Relaxed crystal structures

AgAlSe2 (P-4m2), relaxed in r2SCAN+rVV10:
{"group": "P-4m2", "cell": {"a": 3.92, "c": 6.31}, "sites": [["Ag", "1a", 0, 0, 0], ["Al", "1c", 0.5, 0.5, 0.5], ["Se", "2g", 0, 0.5, 0.2788]]}

AuAlSe2 (P-4m2), relaxed in r2SCAN+rVV10:
{"group": "P-4m2", "cell": {"a": 3.963, "c": 6.102}, "sites": [["Au", "1a", 0, 0, 0], ["Al", "1c", 0.5, 0.5, 0.5], ["Se", "2g", 0, 0.5, 0.2742]]}

CdZnSe2 (P3m1), relaxed in r2SCAN+rVV10:
{"group": "P3m1", "cell": {"a": 4.133, "c": 20.529}, "sites": [["Zn", "1a", 0, 0, 0], ["Se", "1a", 0, 0, 0.119], ["Zn", "1b", "1/3", "2/3", 0.155], ["Se", "1b", "1/3", "2/3", 0.274], ["Zn", "1c", "2/3", "1/3", 0.3096], ["Se", "1c", "2/3", "1/3", 0.4282], ["Cd", "1a", 0, 0, 0.4786], ["Se", "1a", 0, 0, 0.6062], ["Cd", "1b", "1/3", "2/3", 0.6571], ["Se", "1b", "1/3", "2/3", 0.7847], ["Cd", "1c", "2/3", "1/3", 0.8357], ["Se", "1c", "2/3", "1/3", 0.9639]]}

SrCdSe2 (P3m1), relaxed in r2SCAN:
{"group": "P3m1", "cell": {"a": 4.416, "c": 7.236}, "sites": [["Sr", "1c", "2/3", "1/3", 0], ["Cd", "1b", "1/3", "2/3", 0.5562], ["Se", "1b", "1/3", "2/3", 0.2066], ["Se", "1a", 0, 0, 0.714]]}
